Relaxed structures from a DFT study of Cu on Si's site at the Si core of the basal 30° Shockley partial in SiC (P63mc)

They can include metastable forms and reference structures, such as a clean host or a free molecule. Learned potentials proposed many of the starting structures, and made any amorphous part.

The defect in the dipole's cell (C448CuSi447, charge +1), relaxed in r2SCAN:
896
Lattice="19.1785 -20.1684 -0.681 18.2296 20.1684 0.7312 0 0 12.3107" pbc="T T T"
C 20.706 -0.309 0.024
Si 11.867 0.264 0.05
Si 17.14 0.312 0.04
Si 20.815 -2.197 0.144
C 15.392 -0.33 0.093
C 17.277 -17.956 0.181
Si 20.839 -17.331 0.189
C 20.89 -15.441 0.244
C 20.897 -5.35 0.248
Si 19.103 -4.728 0.235
C 19.051 -2.832 0.166
C 24.445 -2.787 0.201
Si 15.488 -2.22 0.198
Si 26.229 -2.151 0.234
C 15.557 -15.434 0.277
Si 19.117 -14.807 0.254
C 19.143 -12.912 0.287
C 24.502 -12.924 0.312
Si 15.588 -12.287 0.322
Si 20.928 -12.288 0.289
C 15.593 -10.405 0.324
C 20.933 -10.396 0.303
Si 17.37 -9.771 0.302
Si 22.715 -9.76 0.324
C 17.361 -7.879 0.286
C 22.707 -7.856 0.321
Si 15.581 -7.262 0.301
Si 20.918 -7.242 0.287
C 15.561 -5.377 0.275
Si 13.78 -4.758 0.314
Si 24.476 -4.691 0.285
C 13.74 -2.864 0.279
Si 10.249 -2.32 0.338
C 13.808 -12.906 0.362
C 10.257 -10.4 0.429
C 26.288 -10.4 0.384
Si 12.036 -9.779 0.376
Si 28.071 -9.767 0.449
C 12.032 -7.897 0.358
Si 10.252 -7.289 0.419
Si 26.285 -7.211 0.394
C 10.249 -5.417 0.423
C 26.282 -5.293 0.364
C 28.067 -7.851 0.474
Si 8.479 -4.787 0.496
Si 29.894 -4.7 0.533
C 8.486 -2.909 0.535
C 31.671 -5.345 0.587
C 29.937 -2.793 0.58
Si 5 -2.222 0.647
Si 8.667 0.247 0.591
C 3.221 -2.845 0.661
Si 31.762 -2.189 0.668
C 5.075 -0.328 0.746
C 31.907 -0.295 0.789
Si 3.328 0.313 0.772
Si 35.431 0.322 0.824
Si 30.19 0.364 0.861
C 3.428 2.203 0.869
Si 7.051 2.788 0.936
Si 33.751 2.848 0.949
C 8.847 2.115 0.989
C 30.227 2.247 1.003
C 7.09 4.686 0.994
Si 5.304 5.339 0.961
Si 7.112 7.862 1.039
Si 10.697 5.298 1.122
Si 32.025 5.376 1.064
C 10.689 7.214 1.123
Si 28.498 2.906 1.159
C 28.481 4.779 1.171
C 26.71 7.282 1.238
Si 12.471 7.854 1.206
Si 28.487 7.897 1.176
C 12.464 9.756 1.214
Si 24.926 10.396 1.23
C 24.929 12.276 1.224
Si 12.472 12.924 1.243
C 24.976 2.265 1.332
C 12.496 4.685 1.26
C 23.175 4.755 1.332
Si 16.074 5.351 1.331
Si 26.707 5.404 1.254
C 16.051 7.247 1.285
C 21.382 7.265 1.314
Si 17.825 7.878 1.307
Si 23.152 7.894 1.289
C 17.817 9.766 1.293
C 23.149 9.773 1.268
Si 14.248 10.391 1.26
Si 19.595 10.4 1.293
C 14.252 12.294 1.278
C 19.603 12.293 1.299
Si 17.828 12.916 1.306
Si 23.159 12.907 1.27
C 17.853 14.805 1.334
C 23.174 14.789 1.299
Si 16.083 15.439 1.331
Si 21.411 15.43 1.334
C 14.339 2.19 1.428
C 19.701 2.217 1.439
Si 12.522 2.786 1.357
Si 17.912 2.838 1.435
Si 23.203 2.872 1.387
C 17.863 4.727 1.364
Si 21.396 5.376 1.351
C 16.134 17.335 1.389
Si 17.926 17.964 1.409
C 23.345 -0.289 1.538
Si 19.8 0.322 1.547
Si 25.076 0.389 1.506
C 18.008 19.859 1.486
C 18.055 -0.321 1.583
Si 14.449 0.298 1.606
C 19.935 -17.958 1.713
Si 18.173 -17.327 1.73
C 16.392 -2.847 1.737
C 21.731 -2.818 1.705
Si 18.146 -2.21 1.693
Si 23.498 -2.171 1.701
C 12.661 -0.353 1.698
C 18.219 -15.438 1.786
Si 16.452 -14.803 1.817
Si 21.795 -14.813 1.793
C 21.82 -12.914 1.826
Si 18.255 -12.288 1.831
Si 23.608 -12.292 1.849
C 18.26 -10.401 1.839
Si 20.039 -9.766 1.838
C 14.693 -7.884 1.848
C 20.03 -7.87 1.827
Si 18.247 -7.252 1.819
C 18.224 -5.364 1.784
C 23.583 -5.325 1.825
Si 16.439 -4.74 1.796
Si 21.78 -4.714 1.782
C 27.196 -2.711 1.84
Si 12.826 -2.235 1.81
C 16.473 -12.912 1.851
Si 12.924 -12.28 1.912
C 12.926 -10.404 1.906
C 23.61 -10.393 1.869
Si 14.702 -9.774 1.866
Si 25.394 -9.758 1.914
C 25.388 -7.843 1.921
Si 12.912 -7.269 1.884
Si 23.598 -7.227 1.864
C 12.893 -5.383 1.869
Si 11.113 -4.761 1.945
Si 27.188 -4.654 1.913
Si 9.364 -9.779 1.976
C 9.362 -7.904 1.963
Si 7.589 -7.279 2.023
Si 28.965 -7.222 2.03
C 7.598 -5.404 2.045
C 28.973 -5.309 2.043
C 11.066 -2.835 1.952
Si 5.839 -4.752 2.104
Si 32.582 -4.718 2.15
Si 7.665 -2.26 2.116
Si 29.039 -2.141 2.106
C 5.876 -2.858 2.161
C 32.63 -2.818 2.211
Si 2.35 -2.209 2.211
C 7.827 -0.369 2.195
Si 34.435 -2.2 2.253
C 2.422 -0.314 2.288
C 29.338 -0.255 2.34
C 34.524 -0.304 2.349
Si 0.672 0.32 2.308
Si 6.027 0.287 2.275
Si 32.77 0.332 2.379
C 6.127 2.175 2.442
Si 4.346 2.821 2.425
C 32.852 2.22 2.481
C 4.396 4.715 2.484
Si 9.78 2.727 2.62
Si 31.107 2.867 2.556
C 9.791 4.647 2.625
C 31.129 4.749 2.607
Si 8.001 5.31 2.558
C 8.008 7.224 2.583
Cu 27.615 0.371 2.665
C 27.582 2.348 2.706
Si 29.371 5.401 2.693
C 29.375 7.279 2.702
Si 9.792 7.851 2.652
C 9.787 9.759 2.678
Si 11.569 10.394 2.743
C 25.823 4.776 2.81
Si 13.393 5.33 2.801
C 13.374 7.233 2.76
C 24.043 7.276 2.827
Si 15.152 7.868 2.812
Si 25.817 7.897 2.782
C 15.143 9.762 2.806
C 20.485 9.771 2.831
C 25.815 9.77 2.761
Si 16.924 10.396 2.829
Si 22.261 10.401 2.811
C 11.568 12.306 2.767
C 16.931 12.293 2.84
C 22.267 12.289 2.811
Si 15.152 12.917 2.826
Si 20.495 12.915 2.838
C 11.606 2.136 2.899
C 22.347 2.232 2.947
Si 25.818 2.893 2.853
C 15.189 4.714 2.871
C 20.522 4.737 2.902
Si 18.74 5.363 2.896
Si 24.044 5.393 2.856
C 18.719 7.256 2.853
Si 20.49 7.887 2.85
C 15.177 14.811 2.855
C 20.517 14.801 2.867
Si 18.75 15.436 2.883
C 18.796 17.33 2.938
C 17.035 2.206 2.984
Si 15.236 2.825 2.955
Si 20.566 2.85 2.965
C 15.402 -0.335 3.137
C 20.692 -0.311 3.105
C 25.881 -0.223 3.076
Si 17.146 0.311 3.097
Si 22.434 0.338 3.067
C 19.047 -2.834 3.246
Si 20.808 -2.199 3.223
C 17.274 -17.956 3.258
Si 20.841 -17.332 3.264
C 20.89 -15.441 3.321
Si 19.118 -14.807 3.331
C 15.562 -5.377 3.349
C 20.894 -5.352 3.326
Si 19.101 -4.729 3.313
C 13.741 -2.869 3.335
C 24.437 -2.772 3.28
Si 15.489 -2.223 3.263
Si 26.23 -2.107 3.32
Si 11.791 0.254 3.298
C 15.556 -15.434 3.354
C 13.808 -12.906 3.439
C 19.143 -12.912 3.365
C 24.5 -12.921 3.39
Si 15.588 -12.287 3.398
Si 20.928 -12.288 3.366
C 15.592 -10.405 3.399
C 20.933 -10.396 3.38
Si 17.37 -9.772 3.379
Si 22.714 -9.762 3.402
C 12.033 -7.897 3.435
C 17.362 -7.879 3.362
C 22.706 -7.859 3.397
Si 15.582 -7.262 3.378
Si 20.917 -7.243 3.365
C 26.28 -5.294 3.441
Si 13.781 -4.76 3.386
Si 24.477 -4.687 3.364
C 10.256 -10.398 3.505
C 26.288 -10.4 3.462
Si 12.036 -9.778 3.452
Si 28.071 -9.766 3.526
Si 10.252 -7.29 3.486
Si 26.284 -7.211 3.47
C 10.247 -5.42 3.493
C 28.066 -7.85 3.551
Si 8.476 -4.793 3.585
Si 29.889 -4.688 3.612
C 8.474 -2.919 3.646
Si 10.228 -2.318 3.599
C 31.667 -5.34 3.665
C 3.221 -2.845 3.732
C 29.924 -2.774 3.668
Si 5.001 -2.222 3.717
Si 31.748 -2.178 3.755
C 5.085 -0.327 3.789
Si 3.332 0.312 3.829
Si 8.594 0.262 3.841
C 31.857 -0.286 3.908
Si 35.428 0.323 3.902
C 3.43 2.203 3.943
Si 30.098 0.369 3.953
Si 7.037 2.803 4.021
Si 33.748 2.848 4.027
Si 5.301 5.344 4.04
C 8.812 2.138 4.085
C 30.208 2.245 4.094
C 7.083 4.697 4.073
Si 32.024 5.376 4.141
Si 7.112 7.862 4.117
C 10.218 -0.508 4.161
Si 28.471 2.899 4.236
C 28.478 4.782 4.239
Si 10.699 5.298 4.196
C 10.69 7.214 4.199
C 12.502 4.689 4.331
Si 26.706 5.406 4.327
C 26.709 7.285 4.314
Si 12.472 7.854 4.283
Si 28.486 7.899 4.25
C 12.464 9.757 4.292
C 23.149 9.774 4.345
Si 14.247 10.392 4.338
Si 24.926 10.397 4.306
C 24.929 12.278 4.3
Si 12.47 12.928 4.32
Si 23.159 12.907 4.345
C 24.968 2.264 4.423
Si 12.536 2.796 4.428
C 17.861 4.726 4.443
C 23.173 4.756 4.412
Si 16.072 5.35 4.41
Si 21.395 5.377 4.429
C 16.05 7.247 4.363
C 21.381 7.266 4.392
Si 17.825 7.878 4.385
Si 23.151 7.896 4.367
C 17.817 9.767 4.37
Si 19.595 10.4 4.371
C 14.25 12.296 4.356
C 19.603 12.293 4.377
Si 17.827 12.916 4.384
C 17.853 14.806 4.412
C 23.175 14.79 4.372
Si 16.082 15.439 4.409
Si 21.411 15.431 4.409
C 14.356 2.191 4.5
C 19.699 2.216 4.52
Si 17.909 2.836 4.515
Si 23.201 2.873 4.469
C 16.133 17.335 4.465
Si 17.925 17.964 4.486
C 23.306 -0.29 4.636
Si 19.789 0.321 4.63
Si 25.03 0.372 4.572
C 18.006 19.86 4.564
C 18.037 -0.32 4.665
Si 14.535 0.297 4.668
C 19.937 -17.959 4.789
Si 18.174 -17.328 4.806
C 16.38 -2.844 4.816
C 21.722 -2.822 4.782
Si 18.138 -2.21 4.772
Si 23.485 -2.172 4.785
C 12.847 -0.368 4.755
C 18.219 -15.438 4.864
Si 16.451 -14.803 4.894
Si 21.792 -14.809 4.871
C 16.472 -12.911 4.929
C 21.818 -12.912 4.904
Si 18.254 -12.288 4.909
Si 23.607 -12.292 4.927
C 18.26 -10.4 4.917
C 23.61 -10.393 4.947
Si 14.707 -9.778 4.944
Si 20.039 -9.767 4.916
C 14.705 -7.896 4.926
C 20.029 -7.87 4.905
Si 18.245 -7.253 4.897
Si 23.597 -7.229 4.94
C 12.927 -5.421 4.946
C 18.221 -5.364 4.863
C 23.58 -5.33 4.9
Si 16.434 -4.739 4.874
Si 21.778 -4.717 4.859
C 27.191 -2.724 4.913
Si 12.872 -2.262 4.884
Si 12.925 -12.277 4.988
C 12.928 -10.401 4.983
Si 25.394 -9.759 4.991
C 9.365 -7.896 5.041
C 25.388 -7.844 4.999
Si 12.929 -7.288 4.962
Si 11.153 -4.84 5.019
Si 27.185 -4.656 4.987
C 11.166 -3.011 5.021
Si 9.366 -9.775 5.054
Si 7.588 -7.281 5.102
Si 28.965 -7.221 5.106
C 7.59 -5.409 5.125
C 28.972 -5.31 5.12
Si 5.829 -4.758 5.182
Si 32.583 -4.72 5.226
C 5.844 -2.871 5.24
Si 7.602 -2.253 5.198
Si 29.019 -2.14 5.21
C 32.634 -2.823 5.285
Si 2.357 -2.209 5.288
Si 34.436 -2.2 5.329
C 7.615 -0.359 5.295
C 2.441 -0.313 5.363
C 34.529 -0.304 5.424
Si 0.68 0.318 5.384
Si 5.93 0.303 5.365
Si 32.778 0.334 5.448
C 29.152 -0.252 5.478
C 6.102 2.189 5.522
Si 4.336 2.833 5.505
C 32.852 2.222 5.558
Si 31.103 2.866 5.627
C 4.39 4.722 5.562
Si 8.003 5.311 5.635
Si 9.799 2.74 5.687
C 9.796 4.654 5.702
C 31.129 4.75 5.684
C 8.008 7.224 5.661
Si 9.793 7.85 5.729
C 27.581 2.365 5.788
Si 29.373 5.411 5.763
C 13.373 7.231 5.839
C 29.376 7.286 5.775
C 9.787 9.759 5.755
C 25.816 9.774 5.838
Si 11.569 10.395 5.821
C 11.568 12.305 5.845
C 10.244 -0.517 5.901
Si 25.827 2.93 5.918
C 25.818 4.795 5.888
Si 13.391 5.327 5.882
Si 24.045 5.402 5.933
C 18.719 7.256 5.931
C 24.041 7.283 5.904
Si 15.152 7.867 5.889
Si 20.491 7.886 5.928
Si 25.816 7.901 5.858
C 15.142 9.761 5.883
C 20.485 9.771 5.909
Si 16.924 10.395 5.906
Si 22.262 10.402 5.889
C 16.931 12.292 5.917
C 22.269 12.29 5.889
Si 15.152 12.917 5.904
Si 20.496 12.915 5.916
C 15.178 14.81 5.932
C 20.519 14.802 5.944
C 11.637 2.154 5.958
C 22.347 2.232 6.031
Si 15.232 2.823 6.037
Si 20.567 2.85 6.046
C 15.187 4.714 5.952
C 20.523 4.737 5.98
Si 18.741 5.363 5.974
Si 18.752 15.437 5.96
C 18.8 17.331 6.015
C 25.93 -0.283 6.087
Si 27.577 0.547 6.132
C 17.033 2.206 6.067
C 15.393 -0.331 6.25
C 20.688 -0.312 6.191
Si 11.867 0.264 6.205
Si 17.142 0.312 6.197
Si 22.426 0.338 6.152
C 17.275 -17.956 6.334
Si 20.839 -17.331 6.343
C 19.046 -2.835 6.323
Si 20.807 -2.2 6.302
C 15.555 -15.433 6.432
C 20.89 -15.44 6.399
Si 19.117 -14.807 6.408
C 19.142 -12.912 6.442
Si 20.927 -12.288 6.444
C 17.362 -7.879 6.442
Si 20.917 -7.244 6.443
C 15.561 -5.377 6.43
C 20.894 -5.353 6.404
Si 19.101 -4.73 6.39
Si 24.469 -4.696 6.441
C 13.74 -2.864 6.434
C 24.424 -2.799 6.355
Si 15.489 -2.22 6.354
Si 26.197 -2.137 6.371
C 13.806 -12.905 6.517
C 24.502 -12.924 6.468
Si 15.587 -12.287 6.477
C 15.593 -10.404 6.479
C 20.933 -10.396 6.458
C 26.288 -10.4 6.539
Si 12.037 -9.777 6.531
Si 17.37 -9.771 6.457
Si 22.714 -9.761 6.479
C 12.033 -7.896 6.513
C 22.706 -7.858 6.475
Si 15.581 -7.262 6.456
Si 26.284 -7.211 6.548
C 26.278 -5.295 6.518
Si 13.78 -4.757 6.469
Si 10.249 -2.32 6.493
C 10.258 -10.397 6.583
Si 28.071 -9.766 6.604
C 28.066 -7.85 6.628
Si 10.253 -7.289 6.574
C 10.249 -5.417 6.578
C 31.672 -5.346 6.742
Si 8.479 -4.787 6.651
Si 29.896 -4.696 6.688
C 8.486 -2.909 6.69
C 29.939 -2.796 6.741
Si 8.667 0.247 6.747
C 3.221 -2.845 6.816
Si 5 -2.222 6.803
Si 31.757 -2.19 6.827
C 5.075 -0.328 6.9
Si 3.328 0.313 6.927
C 31.882 -0.294 6.968
Si 30.149 0.349 7.031
Si 35.429 0.322 6.976
C 3.428 2.203 7.023
C 8.847 2.115 7.144
Si 7.051 2.788 7.091
Si 33.748 2.848 7.101
C 7.09 4.686 7.149
Si 5.304 5.34 7.117
C 30.205 2.244 7.166
Si 32.023 5.377 7.217
Si 7.112 7.862 7.195
Si 28.483 2.97 7.296
C 28.49 4.822 7.32
Si 10.697 5.298 7.277
C 10.689 7.214 7.278
Si 28.487 7.9 7.329
C 12.496 4.685 7.415
Si 26.709 5.42 7.402
C 16.051 7.247 7.44
C 26.708 7.293 7.392
Si 12.471 7.854 7.361
Si 23.152 7.897 7.445
C 12.464 9.756 7.369
C 17.817 9.766 7.448
C 23.149 9.774 7.424
Si 14.248 10.391 7.415
Si 19.596 10.4 7.449
Si 24.926 10.397 7.385
C 14.252 12.293 7.433
C 24.929 12.277 7.379
Si 12.473 12.925 7.398
Si 23.159 12.907 7.425
C 24.995 2.253 7.493
Si 12.522 2.786 7.512
Si 23.216 2.868 7.545
C 17.863 4.727 7.521
C 23.18 4.753 7.489
Si 16.074 5.351 7.487
Si 21.399 5.375 7.507
C 21.383 7.265 7.47
Si 17.826 7.878 7.462
C 19.603 12.293 7.454
Si 17.828 12.915 7.461
C 17.853 14.805 7.489
C 23.174 14.789 7.455
Si 16.083 15.439 7.485
Si 21.411 15.43 7.489
C 16.134 17.335 7.542
Si 25.067 0.357 7.629
C 14.339 2.19 7.583
C 19.701 2.216 7.599
Si 17.912 2.838 7.593
Si 17.926 17.964 7.562
C 18.007 19.86 7.639
C 18.055 -0.322 7.745
C 23.34 -0.296 7.713
Si 19.798 0.322 7.712
Si 14.449 0.298 7.762
C 19.935 -17.958 7.867
Si 18.174 -17.326 7.883
C 18.219 -15.438 7.941
Si 21.795 -14.813 7.948
C 18.224 -5.365 7.941
Si 21.778 -4.718 7.938
C 16.391 -2.847 7.894
C 21.726 -2.822 7.862
Si 18.146 -2.21 7.851
Si 23.494 -2.183 7.86
C 12.661 -0.353 7.853
Si 16.452 -14.802 7.971
C 16.473 -12.912 8.006
C 21.82 -12.914 7.981
Si 18.254 -12.288 7.987
Si 23.607 -12.292 8.004
C 18.26 -10.401 7.995
C 23.61 -10.393 8.024
Si 14.703 -9.772 8.022
Si 20.039 -9.766 7.994
C 14.694 -7.882 8.004
C 20.03 -7.87 7.983
Si 12.913 -7.268 8.04
Si 18.247 -7.253 7.975
Si 23.596 -7.23 8.02
C 12.893 -5.382 8.025
C 23.58 -5.333 7.982
Si 16.439 -4.74 7.952
C 27.206 -2.717 7.981
Si 12.826 -2.235 7.966
Si 12.926 -12.276 8.068
C 12.927 -10.401 8.061
Si 9.365 -9.779 8.132
Si 25.394 -9.759 8.069
C 9.363 -7.904 8.119
C 25.388 -7.845 8.076
Si 11.113 -4.761 8.1
Si 27.191 -4.656 8.061
C 11.066 -2.835 8.107
Si 7.59 -7.279 8.178
Si 28.966 -7.224 8.184
C 7.598 -5.404 8.2
C 28.975 -5.315 8.197
Si 5.839 -4.752 8.259
Si 32.584 -4.723 8.304
C 5.876 -2.858 8.316
Si 7.665 -2.26 8.271
Si 29.055 -2.162 8.28
C 7.827 -0.369 8.35
C 32.636 -2.824 8.364
Si 2.351 -2.209 8.365
Si 34.438 -2.201 8.407
C 2.423 -0.314 8.442
Si 6.027 0.287 8.43
C 34.53 -0.305 8.503
Si 0.674 0.32 8.461
Si 32.779 0.331 8.529
Si 27.645 0.546 8.505
C 29.286 -0.292 8.58
C 6.127 2.175 8.597
C 32.854 2.221 8.634
Si 4.346 2.821 8.58
C 4.396 4.715 8.639
Si 31.107 2.867 8.701
Si 8.001 5.31 8.713
C 8.008 7.224 8.739
Si 9.78 2.727 8.775
C 9.791 4.647 8.78
C 31.129 4.75 8.762
Si 29.375 5.416 8.847
Si 9.792 7.851 8.807
C 9.787 9.758 8.833
C 27.625 2.365 8.865
C 13.374 7.233 8.915
C 29.377 7.289 8.861
Si 25.817 7.901 8.937
C 25.816 9.773 8.917
Si 11.569 10.393 8.898
C 11.569 12.303 8.922
Si 25.854 2.922 8.992
C 15.189 4.714 9.026
C 25.828 4.789 8.963
Si 13.393 5.33 8.956
Si 24.052 5.398 9.009
C 18.72 7.256 9.009
C 24.043 7.28 8.982
Si 15.153 7.867 8.967
Si 20.492 7.885 9.006
C 15.143 9.761 8.961
C 20.485 9.77 8.987
Si 16.925 10.395 8.984
Si 22.261 10.402 8.967
C 16.932 12.292 8.995
C 22.268 12.289 8.967
Si 15.153 12.915 8.981
Si 20.496 12.914 8.993
C 15.179 14.809 9.009
C 20.517 14.801 9.022
Si 18.751 15.436 9.037
C 11.606 2.136 9.054
C 17.033 2.206 9.14
C 22.357 2.23 9.105
Si 15.235 2.825 9.111
Si 20.571 2.849 9.122
C 20.526 4.736 9.058
Si 18.742 5.362 9.052
C 18.797 17.33 9.092
C 26.071 -0.245 9.193
Si 22.452 0.339 9.23
C 15.4 -0.335 9.294
C 20.707 -0.31 9.272
Si 17.144 0.311 9.255
C 17.278 -17.956 9.411
Si 20.841 -17.332 9.419
C 19.05 -2.833 9.404
C 24.449 -2.785 9.429
Si 15.489 -2.223 9.419
Si 20.813 -2.199 9.382
C 15.557 -15.432 9.509
C 20.89 -15.441 9.476
Si 19.118 -14.807 9.486
C 19.143 -12.912 9.52
C 24.5 -12.921 9.545
Si 20.927 -12.288 9.522
C 20.933 -10.396 9.535
Si 17.37 -9.771 9.534
C 17.362 -7.879 9.518
Si 15.582 -7.262 9.533
Si 20.917 -7.243 9.521
C 15.562 -5.377 9.505
C 20.896 -5.351 9.484
Si 13.781 -4.76 9.542
Si 19.102 -4.728 9.47
Si 24.478 -4.691 9.516
C 13.741 -2.869 9.491
Si 26.236 -2.126 9.45
Si 11.79 0.254 9.453
C 13.808 -12.904 9.594
Si 15.588 -12.287 9.553
C 15.593 -10.404 9.554
C 26.288 -10.4 9.617
Si 12.037 -9.778 9.608
Si 22.714 -9.762 9.558
C 12.033 -7.897 9.59
C 22.706 -7.859 9.554
Si 10.252 -7.29 9.642
Si 26.285 -7.212 9.624
C 10.247 -5.42 9.648
C 26.283 -5.296 9.593
C 10.257 -10.397 9.663
Si 28.071 -9.767 9.681
C 28.067 -7.852 9.705
Si 8.476 -4.793 9.74
C 31.674 -5.35 9.82
Si 29.897 -4.707 9.768
C 8.474 -2.92 9.801
C 29.943 -2.807 9.825
Si 10.228 -2.318 9.754
C 3.221 -2.845 9.888
Si 5.001 -2.222 9.872
Si 31.761 -2.192 9.91
C 5.084 -0.327 9.944
Si 3.332 0.312 9.984
Si 8.594 0.262 9.996
C 31.885 -0.295 10.06
Si 35.437 0.322 10.053
Si 30.15 0.357 10.102
C 3.43 2.202 10.098
C 8.812 2.138 10.24
C 30.223 2.239 10.249
Si 7.037 2.803 10.176
Si 33.753 2.85 10.177
C 7.082 4.696 10.229
Si 5.301 5.344 10.195
C 10.217 -0.508 10.316
Si 32.026 5.378 10.294
Si 7.111 7.861 10.272
Si 28.502 2.931 10.369
C 28.488 4.793 10.405
Si 10.699 5.298 10.352
C 10.69 7.214 10.354
Si 12.472 7.853 10.438
Si 28.487 7.9 10.41
C 12.464 9.755 10.447
C 12.502 4.689 10.486
Si 26.712 5.412 10.481
C 16.05 7.246 10.518
C 21.384 7.265 10.547
C 26.71 7.287 10.47
Si 17.825 7.877 10.54
Si 23.153 7.896 10.522
C 17.817 9.766 10.526
C 23.15 9.774 10.502
Si 14.248 10.39 10.493
Si 19.596 10.399 10.527
Si 24.926 10.397 10.463
C 14.253 12.292 10.511
C 19.603 12.292 10.532
C 24.93 12.278 10.456
Si 12.474 12.922 10.475
Si 17.828 12.915 10.539
Si 23.159 12.907 10.501
C 23.175 14.79 10.528
C 25.003 2.266 10.565
Si 12.535 2.796 10.583
Si 23.217 2.871 10.619
C 17.862 4.726 10.598
C 23.182 4.753 10.565
Si 16.072 5.349 10.565
Si 21.401 5.375 10.584
C 17.854 14.805 10.567
Si 16.084 15.437 10.563
Si 21.411 15.431 10.564
C 16.136 17.333 10.62
Si 17.928 17.964 10.641
Si 25.124 0.389 10.689
C 14.355 2.191 10.655
C 19.699 2.216 10.674
Si 17.909 2.836 10.669
C 18.011 19.859 10.718
C 18.039 -0.32 10.821
C 23.39 -0.288 10.785
Si 14.533 0.297 10.824
Si 19.792 0.321 10.786
C 19.938 -17.96 10.945
C 21.739 -2.816 10.938
Si 18.14 -2.209 10.928
Si 23.512 -2.178 10.935
C 12.845 -0.368 10.91
Si 18.175 -17.328 10.962
C 18.219 -15.439 11.019
Si 16.452 -14.803 11.05
Si 21.792 -14.81 11.027
C 18.221 -5.363 11.019
Si 16.434 -4.738 11.03
Si 21.783 -4.715 11.014
C 16.381 -2.843 10.972
Si 12.871 -2.262 11.04
C 16.472 -12.911 11.084
C 21.818 -12.912 11.059
Si 12.925 -12.279 11.146
Si 18.254 -12.288 11.064
Si 23.607 -12.292 11.083
C 12.927 -10.402 11.139
C 18.26 -10.401 11.072
C 23.61 -10.393 11.103
Si 14.707 -9.779 11.1
Si 20.039 -9.767 11.072
Si 25.394 -9.758 11.147
C 14.704 -7.896 11.081
C 20.029 -7.87 11.061
Si 12.929 -7.289 11.118
Si 18.245 -7.252 11.052
Si 23.598 -7.228 11.096
C 12.927 -5.422 11.102
C 23.585 -5.329 11.057
Si 27.188 -4.663 11.14
C 27.2 -2.728 11.066
Si 9.366 -9.775 11.21
C 9.365 -7.896 11.197
C 25.389 -7.843 11.154
Si 11.153 -4.84 11.175
C 11.166 -3.011 11.177
Si 7.588 -7.281 11.258
Si 28.966 -7.227 11.262
C 7.59 -5.409 11.281
C 28.974 -5.318 11.276
Si 5.829 -4.758 11.338
Si 29.033 -2.176 11.346
Si 32.586 -4.725 11.381
C 5.844 -2.871 11.396
C 32.641 -2.828 11.441
Si 7.602 -2.253 11.353
Si 2.357 -2.209 11.443
C 7.615 -0.359 11.45
Si 34.442 -2.201 11.484
C 2.442 -0.314 11.519
Si 0.681 0.318 11.54
Si 5.93 0.303 11.521
C 29.191 -0.277 11.597
C 34.546 -0.307 11.576
Si 32.804 0.334 11.595
C 6.102 2.189 11.678
C 32.864 2.223 11.711
Si 4.336 2.833 11.661
C 4.389 4.722 11.717
Si 9.799 2.74 11.842
Si 31.121 2.872 11.777
C 31.133 4.751 11.839
Si 8.003 5.311 11.79
C 8.008 7.224 11.817
C 27.602 2.326 11.939
C 9.796 4.654 11.857
Si 29.376 5.404 11.924
C 29.376 7.281 11.939
Si 9.793 7.85 11.885
C 9.787 9.758 11.911
Si 27.64 0.53 12.016
C 25.827 4.784 12.043
Si 13.391 5.327 12.037
C 13.373 7.231 11.994
Si 15.152 7.866 12.045
Si 25.818 7.899 12.015
C 15.142 9.76 12.039
C 25.817 9.772 11.995
Si 11.569 10.393 11.976
Si 22.262 10.402 12.045
C 11.569 12.303 12
C 22.269 12.29 12.045
C 10.243 -0.517 12.056
C 11.636 2.154 12.113
Si 25.827 2.923 12.082
C 15.187 4.714 12.107
C 20.525 4.737 12.134
Si 18.741 5.363 12.128
Si 24.049 5.398 12.088
C 18.72 7.256 12.086
C 24.044 7.279 12.06
Si 20.491 7.886 12.083
C 20.485 9.771 12.064
Si 16.924 10.395 12.062
C 16.932 12.291 12.073
Si 15.154 12.915 12.059
Si 20.496 12.915 12.071
C 15.18 14.808 12.087
C 20.519 14.802 12.1
Si 18.752 15.436 12.116
C 17.032 2.207 12.221
C 22.354 2.232 12.176
Si 15.232 2.824 12.191
Si 20.57 2.85 12.196
C 18.8 17.331 12.171
C 26.047 -0.261 12.314
Si 22.453 0.34 12.295
